Relaxed point defects in Sr4Bi2Se (Pbam)

Each is one defect in a periodic cell, named by the atoms that it adds and removes. Nearby atoms may have rearranged, and its site needn't be the most stable one. Unless it was free, the lattice is the bulk crystal's, which may come from another functional.

One Se vacancy (Bi24Se11Sr48), relaxed in r2SCAN:
83
Lattice="-8.37 13.3229 0 0 26.6458 0 16.74 -13.3229 -14.7728" pbc="T T T"
Bi 11.799 -2.423 -12.322
Bi 13.324 2.475 -12.3
Bi 9.105 4.176 -12.316
Sr 6.192 5.962 -12.341
Sr 10.543 7.313 -12.315
Bi 7.616 9.091 -12.316
Bi 11.786 10.848 -12.3
Sr 6.365 12.668 -12.317
Sr 10.375 13.978 -12.317
Bi 13.311 15.746 -12.322
Bi 9.124 17.555 -12.316
Sr 6.197 19.333 -12.315
Sr 10.548 20.683 -12.341
Bi 7.635 22.47 -12.316
Sr 10.426 0.706 -12.219
Sr 6.314 25.94 -12.219
Se 4.185 6.661 -9.865
Sr 5.32 9.454 -9.859
Se 8.37 13.323 -9.862
Sr 3.05 30.515 -9.859
Sr 9.509 -2.792 -9.836
Se 8.37 0 -9.805
Sr 7.231 2.792 -9.836
Sr 9.497 10.516 -9.847
Sr 7.243 16.13 -9.847
Sr 3.051 17.198 -9.839
Se 4.185 19.984 -9.846
Sr 5.319 22.771 -9.839
Bi 7.627 -4.218 -7.384
Sr 6.364 -0.666 -7.363
Bi 4.922 2.447 -7.385
Sr 6.189 5.997 -7.398
Sr 2.181 7.326 -7.398
Bi 7.627 9.105 -7.389
Bi 3.448 10.875 -7.385
Sr 6.364 12.657 -7.409
Sr 2.006 13.989 -7.363
Bi 4.922 15.77 -7.388
Bi 0.743 17.541 -7.384
Sr 6.189 19.319 -7.375
Sr 2.181 20.649 -7.375
Bi 3.448 24.198 -7.388
Sr 2.006 27.312 -7.409
Bi 0.743 30.864 -7.389
Se 0 26.646 -4.968
Sr 5.32 -3.869 -4.914
Sr 3.051 3.875 -4.934
Se 4.185 6.661 -4.927
Sr 5.319 9.448 -4.934
Sr 1.127 10.516 -4.926
Se 0 13.323 -4.911
Sr -1.127 16.13 -4.926
Sr 3.05 17.192 -4.914
Se 4.185 19.984 -4.908
Sr 1.139 23.854 -4.937
Sr -1.139 29.438 -4.937
Sr 2.056 0.706 -2.554
Sr -2.056 25.94 -2.554
Bi 0.735 4.176 -2.457
Sr 2.173 7.313 -2.458
Bi -0.754 9.091 -2.457
Bi -4.941 10.899 -2.451
Sr -2.005 12.668 -2.456
Sr 2.005 13.978 -2.456
Bi -3.416 15.798 -2.473
Bi 0.754 17.555 -2.457
Sr -2.173 19.333 -2.458
Bi -0.735 22.47 -2.457
Bi -4.954 24.171 -2.473
Bi -3.429 29.069 -2.451
Sr -2.178 5.962 -2.432
Sr 2.178 20.683 -2.432
Sr -1.076 2.608 0
Se -4.185 6.661 0
Sr -3.061 9.461 0
Se 0 13.323 0
Sr -1.125 16.132 0
Sr -5.32 17.155 0
Se -4.185 19.984 0
Sr -3.05 22.814 0
Sr -7.245 23.837 0
Sr -5.309 30.507 0
Sr -7.294 37.361 0
